Relaxed structures: Fm-3m Ir(111) on Pnma NiGe(011)

12 cells of Ir(111) on 2 of NiGe(011), with [10-1] along [100]; the film is strained by −1.9% and −4.6% in the plane and +1.8% along its normal. The learned potential PET-MAD placed the film on the substrate, for up to three pairs of terminations. DFT then relaxed up to 6 Å on each side of the interface, with the rest of the substrate held and the rest of the film rigid, and the same atoms of each slab alone.

The interface (Ge32Ir72Ni32), relaxed in r2SCAN+rVV10:
136
Lattice="5.3152 0 0 0 13.4327 0 0 0 38.4" pbc="T T F"
Ge 0.947 3.306 7.372
Ge 1.712 6.663 7.37
Ge 0.947 10.022 7.372
Ge 1.712 13.38 7.37
Ni 2.632 1.951 8.219
Ni 0.027 5.309 8.217
Ni 2.632 8.667 8.219
Ni 0.027 12.026 8.217
Ni 0.077 1.305 8.435
Ni 2.583 4.663 8.434
Ni 0.077 8.021 8.435
Ni 2.583 11.38 8.434
Ge 4.309 3.295 9.142
Ge 3.667 6.652 9.139
Ge 4.309 10.011 9.142
Ge 3.667 13.368 9.139
Ge 1.609 1.514 10.248
Ge 1.048 4.875 10.247
Ge 1.609 8.231 10.248
Ge 1.048 11.591 10.247
Ni 5.257 0.111 11.012
Ni 2.716 3.469 11.011
Ni 5.257 6.827 11.012
Ni 2.716 10.185 11.011
Ni 0.016 2.932 11.339
Ni 2.644 6.29 11.341
Ni 0.016 9.649 11.339
Ni 2.644 13.007 11.341
Ge 3.684 1.528 12.167
Ge 4.29 4.886 12.167
Ge 3.684 8.245 12.167
Ge 4.29 11.603 12.167
Ge 1.033 6.559 13.13
Ge 1.641 9.913 13.139
Ge 1.016 13.301 13.142
Ge 1.671 3.209 13.16
Ni 5.278 8.522 13.947
Ni 5.304 1.82 14.01
Ni 2.692 5.181 14.04
Ni 2.68 11.9 13.952
Ni 0.058 4.623 14.219
Ni 2.639 1.261 14.298
Ni 2.646 7.945 14.287
Ni 0.008 11.321 14.269
Ge 3.754 3.23 15.14
Ge 3.65 9.936 15.117
Ge 4.348 6.56 15.189
Ge 4.299 13.289 15.157
Ge 0.976 8.301 16.063
Ge 1.591 11.673 16.052
Ge 1.024 1.643 16.168
Ge 1.513 4.889 16.16
Ni 2.682 0.23 16.914
Ni 2.667 6.939 16.85
Ni 5.246 10.301 16.924
Ni 2.733 2.918 17.204
Ni 2.5 9.638 17.195
Ni 0.044 12.907 17.293
Ni 0.171 6.392 17.446
Ni 0.288 3.535 17.639
Ge 3.692 4.968 17.757
Ge 4.422 1.468 17.925
Ge 4.313 8.435 17.89
Ge 3.378 11.669 17.883
Ir 1.868 7.274 19.267
Ir 0.545 9.505 19.749
Ir 3.102 0.574 19.841
Ir 1.802 2.834 19.831
Ir 0.511 5.083 19.848
Ir 0.503 0.569 19.887
Ir 4.462 2.886 19.921
Ir 4.509 7.257 19.942
Ir 3.126 9.501 19.914
Ir 4.56 11.741 19.931
Ir 1.816 11.761 19.9
Ir 3.101 5.095 20.039
Ir 1.815 1.32 22.115
Ir 4.463 1.316 22.119
Ir 0.487 3.56 22.113
Ir 0.505 8.033 22.101
Ir 3.138 8.027 22.117
Ir 1.814 10.263 22.142
Ir 4.477 10.26 22.107
Ir 3.153 12.508 22.114
Ir 3.131 3.549 22.161
Ir 1.793 5.812 22.18
Ir 4.468 5.798 22.181
Ir 0.496 12.515 22.174
Ir 0.486 2.049 24.373
Ir 3.144 2.047 24.392
Ir 1.807 4.294 24.388
Ir 4.468 4.285 24.381
Ir 0.481 6.54 24.406
Ir 3.143 6.536 24.377
Ir 1.811 8.768 24.377
Ir 4.473 8.772 24.377
Ir 0.491 11.006 24.385
Ir 3.15 11.004 24.363
Ir 1.819 13.249 24.385
Ir 4.469 13.247 24.374
Ir 0.486 0.543 26.635
Ir 3.143 0.543 26.635
Ir 1.815 2.782 26.635
Ir 4.472 2.782 26.635
Ir 0.486 5.021 26.635
Ir 3.143 5.021 26.635
Ir 1.815 7.259 26.635
Ir 4.472 7.259 26.635
Ir 0.486 9.498 26.635
Ir 3.143 9.498 26.635
Ir 1.815 11.737 26.635
Ir 4.472 11.737 26.635
Ir 1.818 1.276 28.869
Ir 4.476 1.276 28.869
Ir 0.489 3.515 28.869
Ir 3.147 3.515 28.869
Ir 1.818 5.754 28.869
Ir 4.476 5.754 28.869
Ir 0.489 7.993 28.869
Ir 3.147 7.993 28.869
Ir 1.818 10.231 28.869
Ir 4.476 10.231 28.869
Ir 0.489 12.47 28.869
Ir 3.147 12.47 28.869
Ir 0.49 2.009 31.082
Ir 3.147 2.009 31.082
Ir 1.818 4.247 31.082
Ir 4.476 4.247 31.082
Ir 0.49 6.486 31.082
Ir 3.147 6.486 31.082
Ir 1.818 8.725 31.082
Ir 4.476 8.725 31.082
Ir 0.49 10.964 31.082
Ir 3.147 10.964 31.082
Ir 1.818 13.202 31.082
Ir 4.476 13.202 31.082

The strained slab of Fm-3m Ir(111) alone (Ir72), relaxed in r2SCAN+rVV10:
72
Lattice="5.3152 0 0 0 13.4327 0 0 0 25.6" pbc="T T F"
Ir 0.469 0.617 7.215
Ir 3.127 0.617 7.215
Ir 1.798 2.856 7.215
Ir 4.455 2.856 7.215
Ir 0.469 5.094 7.215
Ir 3.127 5.094 7.215
Ir 1.798 7.333 7.215
Ir 4.456 7.333 7.215
Ir 0.469 9.572 7.215
Ir 3.127 9.572 7.215
Ir 1.798 11.811 7.214
Ir 4.455 11.811 7.215
Ir 1.797 1.35 9.429
Ir 4.455 1.35 9.429
Ir 0.469 3.589 9.429
Ir 3.126 3.589 9.429
Ir 1.797 5.828 9.428
Ir 4.455 5.828 9.428
Ir 0.468 8.067 9.429
Ir 3.126 8.067 9.429
Ir 1.797 10.305 9.429
Ir 4.455 10.305 9.429
Ir 0.469 12.544 9.429
Ir 3.126 12.544 9.428
Ir 0.469 2.092 11.673
Ir 3.126 2.092 11.673
Ir 1.798 4.331 11.673
Ir 4.455 4.331 11.673
Ir 0.469 6.569 11.673
Ir 3.126 6.569 11.673
Ir 1.798 8.808 11.673
Ir 4.455 8.808 11.673
Ir 0.469 11.047 11.673
Ir 3.126 11.047 11.673
Ir 1.798 13.286 11.673
Ir 4.455 13.286 11.673
Ir 0.467 0.58 13.93
Ir 3.125 0.58 13.93
Ir 1.796 2.819 13.93
Ir 4.454 2.819 13.93
Ir 0.467 5.058 13.93
Ir 3.125 5.058 13.93
Ir 1.796 7.296 13.93
Ir 4.454 7.296 13.93
Ir 0.467 9.535 13.93
Ir 3.125 9.535 13.93
Ir 1.796 11.774 13.93
Ir 4.454 11.774 13.93
Ir 1.8 1.313 16.164
Ir 4.457 1.313 16.164
Ir 0.471 3.552 16.164
Ir 3.128 3.552 16.164
Ir 1.8 5.791 16.164
Ir 4.457 5.791 16.164
Ir 0.471 8.03 16.164
Ir 3.128 8.03 16.164
Ir 1.8 10.268 16.164
Ir 4.457 10.268 16.164
Ir 0.471 12.507 16.164
Ir 3.128 12.507 16.164
Ir 0.471 2.045 18.377
Ir 3.129 2.045 18.377
Ir 1.8 4.284 18.377
Ir 4.458 4.284 18.377
Ir 0.471 6.523 18.377
Ir 3.129 6.523 18.377
Ir 1.8 8.762 18.377
Ir 4.458 8.762 18.377
Ir 0.471 11.001 18.377
Ir 3.129 11.001 18.377
Ir 1.8 13.239 18.377
Ir 4.458 13.239 18.377
